Relaxed crystal structures

TmPtAs (P63/mmc), relaxed in r2SCAN:
{"group": "P6_3/mmc", "cell": {"a": 4.243, "c": 14.968}, "sites": [["Tm", "2a", 0, 0, 0], ["Tm", "2b", 0, 0, 0.25], ["Pt", "4f", "1/3", "2/3", 0.1376], ["As", "4f", "1/3", "2/3", 0.6149]]}

TmPdAs (Pnma), relaxed in r2SCAN:
{"group": "Pnma", "cell": {"a": 6.971, "b": 4.056, "c": 7.868}, "sites": [["Tm", "4c", 0.0353, 0.25, 0.692], ["Pd", "4c", 0.1405, 0.25, 0.0631], ["As", "4c", 0.7424, 0.25, 0.1213]]}

TiRhAs (Pnma), relaxed in r2SCAN:
{"group": "Pnma", "cell": {"a": 6.359, "b": 3.811, "c": 7.396}, "sites": [["Ti", "4c", 0.0317, 0.25, 0.6823], ["Rh", "4c", 0.1427, 0.25, 0.0647], ["As", "4c", 0.7485, 0.25, 0.1214]]}

ThRhAs (Pnma), relaxed in r2SCAN:
{"group": "Pnma", "cell": {"a": 7.79, "b": 4.368, "c": 7.37}, "sites": [["Th", "4c", -0.0054, 0.25, 0.7364], ["Rh", "4c", 0.258, 0.25, 0.0727], ["As", "4c", 0.774, 0.25, 0.0875]]}

ThRhAs (P63/mmc), relaxed in r2SCAN:
{"group": "P6_3/mmc", "cell": {"a": 4.324, "c": 15.465}, "sites": [["Th", "2a", 0, 0, 0], ["Th", "2b", 0, 0, 0.25], ["Rh", "4f", "1/3", "2/3", 0.1366], ["As", "4f", "1/3", "2/3", 0.6175]]}

ThRu2As2 (I4/mmm), relaxed in r2SCAN:
{"group": "I4/mmm", "cell": {"a": 4.186, "c": 10.347}, "sites": [["Th", "2a", 0, 0, 0], ["Ru", "4d", 0, 0.5, 0.25], ["As", "4e", 0, 0, 0.3709]]}

LaIr2SiAs (P4/nmm), relaxed in r2SCAN:
{"group": "P4/nmm", "origin": 2, "cell": {"a": 4.209, "c": 10.209}, "sites": [["La", "2c", 0.25, 0.25, 0.74], ["Ir", "2a", 0.75, 0.25, 0], ["As", "2c", 0.25, 0.25, 0.1381], ["Si", "2b", 0.75, 0.25, 0.5], ["Ir", "2c", 0.25, 0.25, 0.3809]]}

LaIr2SiAs (P4/nmm), relaxed in r2SCAN:
{"group": "P4/nmm", "origin": 2, "cell": {"a": 4.304, "c": 9.799}, "sites": [["La", "2c", 0.25, 0.25, 0.7438], ["Ir", "2a", 0.75, 0.25, 0], ["Si", "2c", 0.25, 0.25, 0.1266], ["As", "2b", 0.75, 0.25, 0.5], ["Ir", "2c", 0.25, 0.25, 0.3732]]}

La2RhCuAs2 (P-6m2), relaxed in PBEsol:
{"group": "P-6m2", "cell": {"a": 4.248, "c": 8.127}, "sites": [["La", "2g", 0, 0, 0.2332], ["Rh", "1c", "1/3", "2/3", 0], ["As", "1e", "2/3", "1/3", 0], ["Cu", "1f", "2/3", "1/3", 0.5], ["As", "1d", "1/3", "2/3", 0.5]]}

NbRuAs (Pnma), relaxed in PBEsol:
{"group": "Pnma", "cell": {"a": 6.404, "b": 3.856, "c": 7.314}, "sites": [["Nb", "4c", 0.0252, 0.25, 0.6774], ["Ru", "4c", 0.1436, 0.25, 0.0607], ["As", "4c", 0.7631, 0.25, 0.1234]]}

Nb2TcRhAs2 (P21/m), relaxed in r2SCAN:
{"group": "P2_1/m", "cell": {"a": 6.467, "b": 3.877, "c": 7.425, "beta": 88.89}, "sites": [["Nb", "2e", 0.0194, 0.25, 0.6822], ["Nb", "2e", 0.5324, 0.25, 0.8342], ["Tc", "2e", 0.1459, 0.25, 0.059], ["Rh", "2e", 0.6427, 0.25, 0.4382], ["As", "2e", 0.7644, 0.25, 0.1289], ["As", "2e", 0.2601, 0.25, 0.3762]]}

MoTcAs (Pnma), relaxed in r2SCAN:
{"group": "Pnma", "cell": {"a": 5.994, "b": 4.172, "c": 7.196}, "sites": [["Mo", "4c", 0.0011, 0.25, 0.6892], ["Tc", "4c", 0.1387, 0.25, 0.0636], ["As", "4c", 0.7401, 0.25, 0.1076]]}

Ta2TcRhAs2 (P21/m), relaxed in PBEsol:
{"group": "P2_1/m", "cell": {"a": 6.352, "b": 3.88, "c": 7.384, "beta": 88.81}, "sites": [["Ta", "2e", 0.0198, 0.25, 0.6834], ["Ta", "2e", 0.5321, 0.25, 0.8324], ["Tc", "2e", 0.148, 0.25, 0.0596], ["Rh", "2e", 0.6435, 0.25, 0.438], ["As", "2e", 0.7626, 0.25, 0.1281], ["As", "2e", 0.2571, 0.25, 0.3771]]}

Zr2RuPtAs2 (P21/m), relaxed in PBEsol:
{"group": "P2_1/m", "cell": {"a": 6.612, "b": 3.948, "c": 7.572, "beta": 88.46}, "sites": [["Zr", "2e", 0.0266, 0.25, 0.6876], ["Zr", "2e", 0.5258, 0.25, 0.8218], ["Ru", "2e", 0.1392, 0.25, 0.0596], ["Pt", "2e", 0.6468, 0.25, 0.4351], ["As", "2e", 0.7641, 0.25, 0.1106], ["As", "2e", 0.2495, 0.25, 0.3673]]}

TaRuAs (Pnma), relaxed in PBEsol:
{"group": "Pnma", "cell": {"a": 6.359, "b": 3.863, "c": 7.313}, "sites": [["Ta", "4c", 0.0251, 0.25, 0.6778], ["Ru", "4c", 0.1444, 0.25, 0.0621], ["As", "4c", 0.7618, 0.25, 0.1229]]}

Nb2TcRhAs2 (Pmn21), relaxed in r2SCAN:
{"group": "Pmn2_1", "cell": {"a": 3.885, "b": 6.47, "c": 7.403}, "sites": [["Nb", "2a", 0, 0.7837, 0.675], ["Nb", "2a", 0, 0.2705, 0.8216], ["Tc", "2a", 0, 0.8906, 0.0579], ["Rh", "2a", 0, 0.398, 0.4358], ["As", "2a", 0, 0.5117, 0.1229], ["As", "2a", 0, 0.0135, 0.3736]]}

Nb2TcRhAs2 (Pmc21), relaxed in r2SCAN:
{"group": "Pmc2_1", "cell": {"a": 3.877, "b": 7.395, "c": 6.49}, "sites": [["Nb", "2a", 0, 0.4265, 0.026], ["Nb", "2b", 0.5, 0.0741, 0.9736], ["Tc", "2a", 0, 0.8059, 0.1365], ["Rh", "2b", 0.5, 0.6849, 0.8489], ["As", "2a", 0, 0.8785, 0.7633], ["As", "2b", 0.5, 0.6287, 0.2383]]}

NbRuAs (P-62m), relaxed in r2SCAN:
{"group": "P-62m", "cell": {"a": 6.423, "c": 3.869}, "sites": [["Nb", "3g", 0.5872, 0, 0.5], ["Ru", "3f", 0.2529, 0, 0], ["As", "2c", "1/3", "2/3", 0], ["As", "1b", 0, 0, 0.5]]}
